Relaxed structures from a DFT study of an adlayer of atomic H on Mo/Si-terminated tetragonal MoSi2(110)

They can include metastable forms and reference structures, such as a clean host or a free molecule. Learned potentials proposed many of the starting structures, and made any amorphous part.

A slab (HMo28Si56), relaxed in rev-vdW-DF2 with the first 42 atoms held:
85
Lattice="12.0174 0 0 -6.0044 10.4182 0 0 0 22.5" pbc="T T F"
Si 10.746 0.245 6
Mo 8.155 0.744 6
Si 5.564 1.243 6
Si 3.021 1.733 6
Mo 0.43 2.232 6
Si 9.857 2.732 6
Si 7.314 3.222 6
Mo 4.723 3.721 6
Si 2.132 4.22 6
Si -0.411 4.71 6
Mo -3.002 5.209 6
Si 6.424 5.708 6
Si 3.881 6.198 6
Mo 1.29 6.697 6
Si -1.301 7.197 6
Si -3.844 7.686 6
Mo 5.583 8.186 6
Si 2.992 8.685 6
Si 0.449 9.175 6
Mo -2.142 9.674 6
Si -4.733 10.173 6
Mo 0 0 8.274
Si 9.426 0.499 8.274
Si 6.884 0.989 8.274
Mo 4.293 1.488 8.274
Si 1.702 1.988 8.274
Si -0.841 2.477 8.274
Mo 8.585 2.977 8.274
Si 5.994 3.476 8.274
Si 3.451 3.966 8.274
Mo 0.86 4.465 8.274
Si -1.731 4.964 8.274
Si 7.744 5.454 8.274
Mo 5.153 5.953 8.274
Si 2.562 6.452 8.274
Si 0.019 6.942 8.274
Mo -2.572 7.441 8.274
Si 6.854 7.941 8.274
Si 4.312 8.431 8.274
Mo 1.721 8.93 8.274
Si -0.871 9.429 8.274
Si -3.413 9.919 8.274
Mo 8.153 0.738 10.528
Mo 0.43 2.233 10.517
Mo 4.723 3.721 10.516
Mo -3.002 5.209 10.517
Mo 1.292 6.705 10.528
Mo 5.588 8.184 10.515
Mo -2.147 9.676 10.515
Si 10.746 0.245 10.573
Si 5.564 1.243 10.573
Si 3.021 1.733 10.57
Si 9.857 2.731 10.567
Si 7.313 3.222 10.567
Si 2.133 4.22 10.567
Si -0.412 4.71 10.566
Si 6.424 5.709 10.57
Si 3.881 6.199 10.574
Si -1.301 7.196 10.573
Si -3.843 7.686 10.571
Si 3.004 8.683 10.567
Si 0.436 9.177 10.565
Si -4.734 10.174 10.572
Mo -0.001 0.002 12.725
Mo 4.293 1.487 12.724
Mo 8.585 2.977 12.716
Mo 0.86 4.464 12.715
Mo 5.153 5.955 12.725
Mo -2.572 7.44 12.725
Si 9.396 0.507 12.841
Si 6.916 0.991 12.844
Si 1.68 1.985 12.82
Si -0.822 2.474 12.821
Si 5.971 3.473 12.823
Si 3.474 3.968 12.822
Si -1.75 4.968 12.822
Si 7.766 5.456 12.821
Si 2.529 6.45 12.844
Si 0.05 6.934 12.842
Si 6.824 7.948 12.832
Si 4.331 8.431 12.823
Mo 1.721 8.93 12.759
Si -0.89 9.428 12.823
Si -3.383 9.912 12.832
H 1.736 8.938 14.521

A slab (HMo28Si56), relaxed in rev-vdW-DF2 with the first 42 atoms held:
85
Lattice="12.0174 0 0 -6.0044 10.4182 0 0 0 22.5" pbc="T T F"
Si 10.746 0.245 6
Mo 8.155 0.744 6
Si 5.564 1.243 6
Si 3.021 1.733 6
Mo 0.43 2.232 6
Si 9.857 2.732 6
Si 7.314 3.222 6
Mo 4.723 3.721 6
Si 2.132 4.22 6
Si -0.411 4.71 6
Mo -3.002 5.209 6
Si 6.424 5.708 6
Si 3.881 6.198 6
Mo 1.29 6.697 6
Si -1.301 7.197 6
Si -3.844 7.686 6
Mo 5.583 8.186 6
Si 2.992 8.685 6
Si 0.449 9.175 6
Mo -2.142 9.674 6
Si -4.733 10.173 6
Mo 0 0 8.274
Si 9.426 0.499 8.274
Si 6.884 0.989 8.274
Mo 4.293 1.488 8.274
Si 1.702 1.988 8.274
Si -0.841 2.477 8.274
Mo 8.585 2.977 8.274
Si 5.994 3.476 8.274
Si 3.451 3.966 8.274
Mo 0.86 4.465 8.274
Si -1.731 4.964 8.274
Si 7.744 5.454 8.274
Mo 5.153 5.953 8.274
Si 2.562 6.452 8.274
Si 0.019 6.942 8.274
Mo -2.572 7.441 8.274
Si 6.854 7.941 8.274
Si 4.312 8.431 8.274
Mo 1.721 8.93 8.274
Si -0.871 9.429 8.274
Si -3.413 9.919 8.274
Mo 8.15 0.746 10.515
Mo 0.429 2.226 10.528
Mo 4.723 3.721 10.517
Mo -3.002 5.209 10.516
Mo 1.291 6.697 10.517
Mo 5.585 8.193 10.528
Mo -2.136 9.673 10.515
Si 10.733 0.247 10.566
Si 5.563 1.244 10.571
Si 3.022 1.734 10.573
Si 9.857 2.732 10.573
Si 7.314 3.222 10.57
Si 2.133 4.22 10.567
Si -0.412 4.71 10.567
Si 6.426 5.708 10.567
Si 3.881 6.199 10.567
Si -1.3 7.197 10.57
Si -3.843 7.688 10.574
Si 2.992 8.685 10.573
Si 0.451 9.175 10.572
Si -4.719 10.172 10.566
Mo 4.293 1.49 12.725
Mo 8.586 2.976 12.725
Mo 0.861 4.465 12.715
Mo 5.154 5.954 12.716
Mo -2.571 7.444 12.725
Mo 1.722 8.929 12.725
Mo 0.001 0 12.759
Si 9.408 0.499 12.823
Si 6.914 0.983 12.832
Si 1.671 1.995 12.843
Si -0.808 2.479 12.843
Si 5.973 3.474 12.821
Si 3.471 3.962 12.821
Si -1.752 4.962 12.822
Si 7.767 5.458 12.822
Si 2.543 6.456 12.821
Si 0.042 6.945 12.821
Si 6.822 7.939 12.844
Si 4.343 8.424 12.841
Si -0.9 9.436 12.832
Si -3.394 9.92 12.823
H 0.002 0.002 14.521

A slab (H3Mo28Si56), relaxed in rev-vdW-DF2 with the first 42 atoms held:
87
Lattice="12.0174 0 0 -6.0044 10.4182 0 0 0 22.5" pbc="T T F"
Si 10.746 0.245 6
Mo 8.155 0.744 6
Si 5.564 1.243 6
Si 3.021 1.733 6
Mo 0.43 2.232 6
Si 9.857 2.732 6
Si 7.314 3.222 6
Mo 4.723 3.721 6
Si 2.132 4.22 6
Si -0.411 4.71 6
Mo -3.002 5.209 6
Si 6.424 5.708 6
Si 3.881 6.198 6
Mo 1.29 6.697 6
Si -1.301 7.197 6
Si -3.844 7.686 6
Mo 5.583 8.186 6
Si 2.992 8.685 6
Si 0.449 9.175 6
Mo -2.142 9.674 6
Si -4.733 10.173 6
Mo 0 0 8.274
Si 9.426 0.499 8.274
Si 6.884 0.989 8.274
Mo 4.293 1.488 8.274
Si 1.702 1.988 8.274
Si -0.841 2.477 8.274
Mo 8.585 2.977 8.274
Si 5.994 3.476 8.274
Si 3.451 3.966 8.274
Mo 0.86 4.465 8.274
Si -1.731 4.964 8.274
Si 7.744 5.454 8.274
Mo 5.153 5.953 8.274
Si 2.562 6.452 8.274
Si 0.019 6.942 8.274
Mo -2.572 7.441 8.274
Si 6.854 7.941 8.274
Si 4.312 8.431 8.274
Mo 1.721 8.93 8.274
Si -0.871 9.429 8.274
Si -3.413 9.919 8.274
Si 10.762 0.238 10.548
Si 5.548 1.251 10.543
Mo 0.435 2.235 10.518
Mo 4.714 3.727 10.509
Mo 9.011 5.198 10.53
Mo 1.29 6.696 10.511
Mo 5.59 8.183 10.504
Mo -2.137 9.672 10.521
Mo 8.157 0.749 10.559
Si 3.015 1.735 10.568
Si 9.862 2.72 10.582
Si 7.298 3.232 10.562
Si 2.127 4.225 10.575
Si -0.412 4.712 10.57
Si 6.427 5.709 10.567
Si 3.877 6.202 10.56
Si -1.302 7.192 10.565
Si -3.839 7.685 10.572
Si 2.994 8.678 10.575
Si 0.45 9.179 10.579
Si -4.723 10.172 10.566
Mo 4.291 1.503 12.711
Mo 0.848 4.485 12.727
Mo 5.148 5.96 12.705
Mo -2.564 7.421 12.724
Mo 1.75 8.963 12.745
Mo -5.993 10.408 12.71
Si 9.508 0.482 12.812
Si 6.812 1.006 12.785
Si 1.666 1.986 12.844
Mo 8.579 2.945 12.783
Si 5.928 3.51 12.82
Si 3.467 3.981 12.831
Si -1.777 4.952 12.843
Si 7.762 5.482 12.848
Si 2.539 6.47 12.827
Si 0.056 6.967 12.806
Si 6.832 7.931 12.828
Si 4.374 8.411 12.81
Si -3.371 9.923 12.84
Si -0.785 2.479 12.851
Si -0.906 9.433 12.86
H 7.821 1.823 14.002
H 2.439 10.065 14.041
H 8.992 3.507 14.389

A slab (H3Mo28Si56), relaxed in rev-vdW-DF2 with the first 42 atoms held:
87
Lattice="12.0174 0 0 -6.0044 10.4182 0 0 0 22.5" pbc="T T F"
Si 10.746 0.245 6
Mo 8.155 0.744 6
Si 5.564 1.243 6
Si 3.021 1.733 6
Mo 0.43 2.232 6
Si 9.857 2.732 6
Si 7.314 3.222 6
Mo 4.723 3.721 6
Si 2.132 4.22 6
Si -0.411 4.71 6
Mo -3.002 5.209 6
Si 6.424 5.708 6
Si 3.881 6.198 6
Mo 1.29 6.697 6
Si -1.301 7.197 6
Si -3.844 7.686 6
Mo 5.583 8.186 6
Si 2.992 8.685 6
Si 0.449 9.175 6
Mo -2.142 9.674 6
Si -4.733 10.173 6
Mo 0 0 8.274
Si 9.426 0.499 8.274
Si 6.884 0.989 8.274
Mo 4.293 1.488 8.274
Si 1.702 1.988 8.274
Si -0.841 2.477 8.274
Mo 8.585 2.977 8.274
Si 5.994 3.476 8.274
Si 3.451 3.966 8.274
Mo 0.86 4.465 8.274
Si -1.731 4.964 8.274
Si 7.744 5.454 8.274
Mo 5.153 5.953 8.274
Si 2.562 6.452 8.274
Si 0.019 6.942 8.274
Mo -2.572 7.441 8.274
Si 6.854 7.941 8.274
Si 4.312 8.431 8.274
Mo 1.721 8.93 8.274
Si -0.871 9.429 8.274
Si -3.413 9.919 8.274
Si 10.763 0.249 10.543
Si 5.546 1.239 10.547
Mo 0.44 2.24 10.514
Mo 4.721 3.722 10.515
Mo 9.015 5.196 10.531
Mo 1.291 6.698 10.509
Mo 5.58 8.187 10.516
Mo -2.15 9.667 10.509
Mo 8.156 0.747 10.559
Si 3.017 1.735 10.566
Si 9.875 2.736 10.565
Si 7.305 3.212 10.579
Si 2.139 4.228 10.566
Si -0.408 4.716 10.576
Si 6.424 5.708 10.572
Si 3.885 6.2 10.566
Si -1.304 7.192 10.569
Si -3.849 7.679 10.568
Si 2.994 8.691 10.577
Si 0.444 9.165 10.577
Si -4.728 10.172 10.563
Mo 0.009 0.021 12.707
Mo 4.281 1.47 12.711
Mo 0.886 4.502 12.716
Mo 5.156 5.961 12.725
Mo -2.593 7.407 12.716
Mo 1.708 8.969 12.743
Si 9.501 0.491 12.793
Si 6.802 1.004 12.808
Si 1.681 2.019 12.844
Si -0.761 2.503 12.829
Mo 8.577 2.944 12.778
Si 5.944 3.496 12.848
Si 3.481 3.946 12.834
Si 7.771 5.418 12.842
Si 2.548 6.5 12.804
Si 0.044 6.951 12.83
Si 6.829 7.966 12.825
Si -0.947 9.405 12.821
Si -3.398 9.899 12.827
Si -1.738 4.987 12.852
Si 4.352 8.432 12.851
H 8.87 1.625 14.002
H 1.458 10.258 14.03
H 8.434 3.621 14.387

A slab (H3Mo28Si56), relaxed in rev-vdW-DF2 with the first 42 atoms held:
87
Lattice="12.0174 0 0 -6.0044 10.4182 0 0 0 22.5" pbc="T T F"
Si 10.746 0.245 6
Mo 8.155 0.744 6
Si 5.564 1.243 6
Si 3.021 1.733 6
Mo 0.43 2.232 6
Si 9.857 2.732 6
Si 7.314 3.222 6
Mo 4.723 3.721 6
Si 2.132 4.22 6
Si -0.411 4.71 6
Mo -3.002 5.209 6
Si 6.424 5.708 6
Si 3.881 6.198 6
Mo 1.29 6.697 6
Si -1.301 7.197 6
Si -3.844 7.686 6
Mo 5.583 8.186 6
Si 2.992 8.685 6
Si 0.449 9.175 6
Mo -2.142 9.674 6
Si -4.733 10.173 6
Mo 0 0 8.274
Si 9.426 0.499 8.274
Si 6.884 0.989 8.274
Mo 4.293 1.488 8.274
Si 1.702 1.988 8.274
Si -0.841 2.477 8.274
Mo 8.585 2.977 8.274
Si 5.994 3.476 8.274
Si 3.451 3.966 8.274
Mo 0.86 4.465 8.274
Si -1.731 4.964 8.274
Si 7.744 5.454 8.274
Mo 5.153 5.953 8.274
Si 2.562 6.452 8.274
Si 0.019 6.942 8.274
Mo -2.572 7.441 8.274
Si 6.854 7.941 8.274
Si 4.312 8.431 8.274
Mo 1.721 8.93 8.274
Si -0.871 9.429 8.274
Si -3.413 9.919 8.274
Si 10.76 0.236 10.545
Mo 8.153 0.742 10.547
Si 5.551 1.251 10.545
Mo 0.427 2.235 10.521
Mo 4.714 3.725 10.506
Mo -2.999 5.22 10.521
Mo 1.294 6.694 10.51
Mo 5.584 8.182 10.503
Mo -2.141 9.665 10.532
Si 3.012 1.734 10.565
Si 9.855 2.727 10.576
Si 7.312 3.228 10.57
Si 2.126 4.222 10.574
Si -0.413 4.713 10.572
Si 6.429 5.705 10.569
Si 3.879 6.199 10.565
Si -1.289 7.192 10.563
Si -3.852 7.686 10.571
Si 2.991 8.678 10.578
Si 0.45 9.181 10.584
Si -4.727 10.171 10.571
Mo 4.283 1.499 12.707
Mo 8.551 2.937 12.734
Mo 0.849 4.48 12.728
Mo 5.154 5.952 12.711
Mo 6.018 10.407 12.714
Si 9.501 0.48 12.797
Si 6.808 1.011 12.805
Si 1.663 1.982 12.839
Si 5.935 3.5 12.803
Si 3.465 3.979 12.824
Si -1.789 4.931 12.846
Si 2.534 6.463 12.836
Si 0.049 6.964 12.808
Mo -2.562 7.431 12.761
Si 6.842 7.927 12.821
Si 4.379 8.403 12.815
Mo 1.748 8.961 12.751
Si -0.812 2.477 12.854
Si 7.777 5.431 12.861
Si -0.908 9.441 12.873
Si -3.368 9.919 12.857
H 2.448 10.072 14.037
H 7.86 1.853 14.053
H -2.574 7.344 14.519

A slab (H3Mo28Si56), relaxed in rev-vdW-DF2 with the first 42 atoms held:
87
Lattice="12.0174 0 0 -6.0044 10.4182 0 0 0 22.5" pbc="T T F"
Si 10.746 0.245 6
Mo 8.155 0.744 6
Si 5.564 1.243 6
Si 3.021 1.733 6
Mo 0.43 2.232 6
Si 9.857 2.732 6
Si 7.314 3.222 6
Mo 4.723 3.721 6
Si 2.132 4.22 6
Si -0.411 4.71 6
Mo -3.002 5.209 6
Si 6.424 5.708 6
Si 3.881 6.198 6
Mo 1.29 6.697 6
Si -1.301 7.197 6
Si -3.844 7.686 6
Mo 5.583 8.186 6
Si 2.992 8.685 6
Si 0.449 9.175 6
Mo -2.142 9.674 6
Si -4.733 10.173 6
Mo 0 0 8.274
Si 9.426 0.499 8.274
Si 6.884 0.989 8.274
Mo 4.293 1.488 8.274
Si 1.702 1.988 8.274
Si -0.841 2.477 8.274
Mo 8.585 2.977 8.274
Si 5.994 3.476 8.274
Si 3.451 3.966 8.274
Mo 0.86 4.465 8.274
Si -1.731 4.964 8.274
Si 7.744 5.454 8.274
Mo 5.153 5.953 8.274
Si 2.562 6.452 8.274
Si 0.019 6.942 8.274
Mo -2.572 7.441 8.274
Si 6.854 7.941 8.274
Si 4.312 8.431 8.274
Mo 1.721 8.93 8.274
Si -0.871 9.429 8.274
Si -3.413 9.919 8.274
Mo 8.15 0.747 10.517
Mo 0.429 2.226 10.539
Mo 4.722 3.724 10.518
Mo -3.003 5.216 10.517
Mo 1.296 6.692 10.512
Mo 5.583 8.195 10.527
Mo -2.136 9.662 10.521
Si 10.742 0.254 10.575
Si 5.563 1.245 10.57
Si 3.024 1.729 10.561
Si 9.849 2.733 10.562
Si 7.305 3.227 10.562
Si 2.133 4.216 10.574
Si -0.414 4.711 10.568
Si 6.422 5.712 10.572
Si 3.883 6.202 10.573
Si -1.284 7.19 10.562
Si -3.856 7.687 10.567
Si 2.99 8.685 10.571
Si 0.454 9.172 10.573
Si -4.718 10.165 10.566
Mo 4.276 1.482 12.717
Mo 8.565 2.986 12.709
Mo 0.85 4.45 12.723
Mo 5.156 5.981 12.728
Mo 1.729 8.929 12.728
Mo 0.003 0.007 12.78
Si 9.388 0.502 12.832
Si 6.901 0.99 12.834
Si 1.691 2.008 12.841
Si -0.885 2.535 12.815
Si 5.957 3.484 12.83
Si 3.482 3.98 12.833
Si -1.771 4.968 12.833
Si 7.774 5.45 12.831
Si 2.524 6.453 12.831
Si 0.048 6.939 12.822
Mo -2.558 7.429 12.754
Si 6.853 7.921 12.847
Si 4.351 8.437 12.841
Si -0.888 9.434 12.836
Si -3.349 9.89 12.833
H 0.758 1.051 14.05
H 5.58 9.814 14.366
H -2.502 7.46 14.514

A slab (H7Mo28Si56), relaxed in rev-vdW-DF2 with the first 42 atoms held:
91
Lattice="12.0174 0 0 -6.0044 10.4182 0 0 0 22.5" pbc="T T F"
Si 10.746 0.245 6
Mo 8.155 0.744 6
Si 5.564 1.243 6
Si 3.021 1.733 6
Mo 0.43 2.232 6
Si 9.857 2.732 6
Si 7.314 3.222 6
Mo 4.723 3.721 6
Si 2.132 4.22 6
Si -0.411 4.71 6
Mo -3.002 5.209 6
Si 6.424 5.708 6
Si 3.881 6.198 6
Mo 1.29 6.697 6
Si -1.301 7.197 6
Si -3.844 7.686 6
Mo 5.583 8.186 6
Si 2.992 8.685 6
Si 0.449 9.175 6
Mo -2.142 9.674 6
Si -4.733 10.173 6
Mo 0 0 8.274
Si 9.426 0.499 8.274
Si 6.884 0.989 8.274
Mo 4.293 1.488 8.274
Si 1.702 1.988 8.274
Si -0.841 2.477 8.274
Mo 8.585 2.977 8.274
Si 5.994 3.476 8.274
Si 3.451 3.966 8.274
Mo 0.86 4.465 8.274
Si -1.731 4.964 8.274
Si 7.744 5.454 8.274
Mo 5.153 5.953 8.274
Si 2.562 6.452 8.274
Si 0.019 6.942 8.274
Mo -2.572 7.441 8.274
Si 6.854 7.941 8.274
Si 4.312 8.431 8.274
Mo 1.721 8.93 8.274
Si -0.871 9.429 8.274
Si -3.413 9.919 8.274
Si 10.746 0.242 10.545
Mo 8.158 0.746 10.544
Si 5.564 1.243 10.545
Mo 0.43 2.231 10.514
Mo 4.718 3.719 10.514
Mo 9.008 5.212 10.521
Mo 1.293 6.687 10.518
Mo 5.586 8.192 10.506
Mo -2.133 9.669 10.527
Si 3.008 1.734 10.572
Si 9.857 2.726 10.582
Si 7.309 3.236 10.574
Si 2.139 4.22 10.573
Si -0.424 4.708 10.569
Si 6.416 5.712 10.552
Si 3.871 6.204 10.566
Si -1.286 7.186 10.578
Si -3.852 7.689 10.575
Si 2.99 8.681 10.576
Si 0.452 9.181 10.591
Si -4.711 10.171 10.571
Mo 5.139 5.967 12.707
Mo 1.755 8.983 12.749
Mo -5.988 10.412 12.747
Si 9.512 0.495 12.827
Si 6.827 1.058 12.812
Mo 4.287 1.505 12.753
Si -0.764 2.465 12.849
Mo 8.582 2.973 12.759
Si 5.918 3.519 12.838
Si 3.451 3.992 12.839
Mo 0.834 4.468 12.76
Si 7.708 5.497 12.798
Si 0.072 6.988 12.846
Mo -2.574 7.413 12.764
Si 6.837 7.947 12.829
Si 4.368 8.411 12.812
Si 1.685 1.993 12.859
Si -1.764 4.947 12.88
Si 2.519 6.492 12.876
Si -0.926 9.438 12.897
Si -3.369 9.911 12.88
H 7.909 1.921 14.082
H 9.264 3.958 14.131
H 2.444 10.09 14.05
H 0.11 0.025 14.501
H 4.207 1.549 14.506
H 0.796 4.515 14.515
H -2.646 7.233 14.51

A slab (H7Mo28Si56), relaxed in rev-vdW-DF2 with the first 42 atoms held:
91
Lattice="12.0174 0 0 -6.0044 10.4182 0 0 0 22.5" pbc="T T F"
Si 10.746 0.245 6
Mo 8.155 0.744 6
Si 5.564 1.243 6
Si 3.021 1.733 6
Mo 0.43 2.232 6
Si 9.857 2.732 6
Si 7.314 3.222 6
Mo 4.723 3.721 6
Si 2.132 4.22 6
Si -0.411 4.71 6
Mo -3.002 5.209 6
Si 6.424 5.708 6
Si 3.881 6.198 6
Mo 1.29 6.697 6
Si -1.301 7.197 6
Si -3.844 7.686 6
Mo 5.583 8.186 6
Si 2.992 8.685 6
Si 0.449 9.175 6
Mo -2.142 9.674 6
Si -4.733 10.173 6
Mo 0 0 8.274
Si 9.426 0.499 8.274
Si 6.884 0.989 8.274
Mo 4.293 1.488 8.274
Si 1.702 1.988 8.274
Si -0.841 2.477 8.274
Mo 8.585 2.977 8.274
Si 5.994 3.476 8.274
Si 3.451 3.966 8.274
Mo 0.86 4.465 8.274
Si -1.731 4.964 8.274
Si 7.744 5.454 8.274
Mo 5.153 5.953 8.274
Si 2.562 6.452 8.274
Si 0.019 6.942 8.274
Mo -2.572 7.441 8.274
Si 6.854 7.941 8.274
Si 4.312 8.431 8.274
Mo 1.721 8.93 8.274
Si -0.871 9.429 8.274
Si -3.413 9.919 8.274
Mo 8.155 0.741 10.508
Mo 0.425 2.235 10.538
Si 9.836 2.733 10.544
Mo 4.73 3.723 10.518
Mo -3.001 5.212 10.512
Si 3.888 6.198 10.537
Mo 1.295 6.697 10.539
Mo 5.581 8.18 10.52
Mo -2.141 9.674 10.513
Si 10.747 0.245 10.571
Si 5.578 1.237 10.563
Si 3.007 1.733 10.554
Si 7.303 3.223 10.564
Si 2.139 4.22 10.581
Si -0.417 4.708 10.578
Si 6.446 5.707 10.57
Si -1.289 7.201 10.555
Si -3.857 7.694 10.569
Si 2.992 8.681 10.584
Si 0.453 9.169 10.593
Si -4.734 10.176 10.585
Mo 0.019 0.046 12.743
Mo 4.253 1.498 12.732
Mo 8.546 2.958 12.713
Mo -2.528 7.437 12.744
Si 9.377 0.483 12.829
Si 6.88 0.964 12.838
Si -0.943 2.506 12.75
Mo 0.862 4.466 12.759
Si 7.789 5.459 12.842
Mo 5.197 5.959 12.754
Si 2.676 6.425 12.758
Mo 1.709 8.889 12.765
Si -0.919 9.466 12.84
Si -3.365 9.882 12.831
Si 1.721 2.021 12.899
Si 5.944 3.467 12.853
Si 3.538 3.979 12.86
Si -1.816 4.947 12.851
Si -0.001 6.895 12.893
Si 6.846 7.973 12.872
Si 4.389 8.449 12.878
H 0.668 1.103 14.092
H 1.067 3.276 14.111
H 0.684 5.619 14.137
H 1.037 7.795 14.07
H 4.157 1.478 14.484
H 5.378 5.897 14.503
H -2.407 7.432 14.496

A slab (H7Mo28Si56), relaxed in rev-vdW-DF2 with the first 42 atoms held:
91
Lattice="12.0174 0 0 -6.0044 10.4182 0 0 0 22.5" pbc="T T F"
Si 10.746 0.245 6
Mo 8.155 0.744 6
Si 5.564 1.243 6
Si 3.021 1.733 6
Mo 0.43 2.232 6
Si 9.857 2.732 6
Si 7.314 3.222 6
Mo 4.723 3.721 6
Si 2.132 4.22 6
Si -0.411 4.71 6
Mo -3.002 5.209 6
Si 6.424 5.708 6
Si 3.881 6.198 6
Mo 1.29 6.697 6
Si -1.301 7.197 6
Si -3.844 7.686 6
Mo 5.583 8.186 6
Si 2.992 8.685 6
Si 0.449 9.175 6
Mo -2.142 9.674 6
Si -4.733 10.173 6
Mo 0 0 8.274
Si 9.426 0.499 8.274
Si 6.884 0.989 8.274
Mo 4.293 1.488 8.274
Si 1.702 1.988 8.274
Si -0.841 2.477 8.274
Mo 8.585 2.977 8.274
Si 5.994 3.476 8.274
Si 3.451 3.966 8.274
Mo 0.86 4.465 8.274
Si -1.731 4.964 8.274
Si 7.744 5.454 8.274
Mo 5.153 5.953 8.274
Si 2.562 6.452 8.274
Si 0.019 6.942 8.274
Mo -2.572 7.441 8.274
Si 6.854 7.941 8.274
Si 4.312 8.431 8.274
Mo 1.721 8.93 8.274
Si -0.871 9.429 8.274
Si -3.413 9.919 8.274
Si 10.759 0.237 10.545
Mo 8.162 0.745 10.543
Si 5.567 1.248 10.548
Mo 0.432 2.239 10.514
Mo 4.721 3.727 10.512
Mo -3.003 5.209 10.525
Si 6.429 5.706 10.543
Mo 1.286 6.689 10.513
Mo 5.582 8.178 10.509
Mo -2.141 9.675 10.531
Si 3.006 1.739 10.568
Si 9.859 2.725 10.579
Si 7.311 3.234 10.577
Si 2.138 4.224 10.573
Si -0.419 4.711 10.567
Si 3.862 6.204 10.572
Si -1.29 7.188 10.58
Si -3.85 7.689 10.58
Si 2.99 8.68 10.577
Si 0.449 9.181 10.589
Si -4.722 10.171 10.567
Mo 4.293 1.512 12.744
Mo 5.132 5.958 12.748
Mo 1.751 8.983 12.747
Mo -5.993 10.406 12.709
Si 9.502 0.5 12.807
Si 6.827 1.056 12.815
Si 1.691 1.983 12.84
Si -0.765 2.461 12.838
Mo 8.582 2.974 12.76
Si 5.913 3.516 12.848
Mo 0.844 4.473 12.768
Si 7.688 5.493 12.794
Mo -2.575 7.404 12.767
Si 6.832 7.95 12.836
Si 4.367 8.41 12.819
Si 3.451 3.984 12.85
Si -1.753 4.94 12.877
Si 2.523 6.491 12.872
Si 0.075 6.98 12.85
Si -0.919 9.429 12.891
Si -3.362 9.904 12.878
H 2.431 10.094 14.045
H 7.893 1.929 14.083
H 9.258 3.999 14.118
H 4.254 1.52 14.499
H 0.836 4.491 14.525
H 4.951 5.891 14.495
H -2.697 6.992 14.472

A slab (H7Mo28Si56), relaxed in rev-vdW-DF2 with the first 42 atoms held:
91
Lattice="12.0174 0 0 -6.0044 10.4182 0 0 0 22.5" pbc="T T F"
Si 10.746 0.245 6
Mo 8.155 0.744 6
Si 5.564 1.243 6
Si 3.021 1.733 6
Mo 0.43 2.232 6
Si 9.857 2.732 6
Si 7.314 3.222 6
Mo 4.723 3.721 6
Si 2.132 4.22 6
Si -0.411 4.71 6
Mo -3.002 5.209 6
Si 6.424 5.708 6
Si 3.881 6.198 6
Mo 1.29 6.697 6
Si -1.301 7.197 6
Si -3.844 7.686 6
Mo 5.583 8.186 6
Si 2.992 8.685 6
Si 0.449 9.175 6
Mo -2.142 9.674 6
Si -4.733 10.173 6
Mo 0 0 8.274
Si 9.426 0.499 8.274
Si 6.884 0.989 8.274
Mo 4.293 1.488 8.274
Si 1.702 1.988 8.274
Si -0.841 2.477 8.274
Mo 8.585 2.977 8.274
Si 5.994 3.476 8.274
Si 3.451 3.966 8.274
Mo 0.86 4.465 8.274
Si -1.731 4.964 8.274
Si 7.744 5.454 8.274
Mo 5.153 5.953 8.274
Si 2.562 6.452 8.274
Si 0.019 6.942 8.274
Mo -2.572 7.441 8.274
Si 6.854 7.941 8.274
Si 4.312 8.431 8.274
Mo 1.721 8.93 8.274
Si -0.871 9.429 8.274
Si -3.413 9.919 8.274
Mo 8.152 0.747 10.538
Si 5.543 1.244 10.545
Mo 0.434 2.235 10.522
Mo 4.719 3.72 10.51
Si -0.407 4.717 10.548
Mo -2.998 5.21 10.543
Si 6.427 5.705 10.541
Mo 1.293 6.695 10.511
Mo 5.593 8.181 10.521
Mo -2.14 9.671 10.508
Si 10.737 0.242 10.559
Si 3.007 1.732 10.564
Si 9.863 2.737 10.582
Si 7.304 3.213 10.575
Si 2.149 4.219 10.565
Si 3.865 6.206 10.569
Si -1.297 7.202 10.584
Si -3.84 7.675 10.59
Si 2.999 8.688 10.581
Si 0.452 9.176 10.578
Si -4.72 10.168 10.56
Mo 11.996 0.001 12.741
Mo 4.25 1.464 12.71
Mo 0.87 4.487 12.745
Mo 5.16 5.935 12.742
Mo 1.763 8.986 12.738
Si 6.781 1.017 12.756
Mo 8.582 2.981 12.759
Si 3.464 3.947 12.841
Si -1.655 4.948 12.819
Si 7.673 5.413 12.808
Si 0.125 6.982 12.846
Mo -2.552 7.397 12.763
Si 4.375 8.387 12.842
Si -0.907 9.415 12.85
Si -3.41 9.884 12.817
Si 9.454 0.551 12.888
Si 1.656 2.003 12.859
Si -0.765 2.482 12.86
Si 5.888 3.457 12.851
Si 2.553 6.497 12.867
Si 6.823 7.94 12.873
H -2.307 6.09 14.038
H 8.323 4.222 14.073
H 2.42 10.065 14.075
H 8.743 1.853 14.151
H 0.877 4.513 14.502
H 5.133 5.896 14.498
H 5.914 10.378 14.494
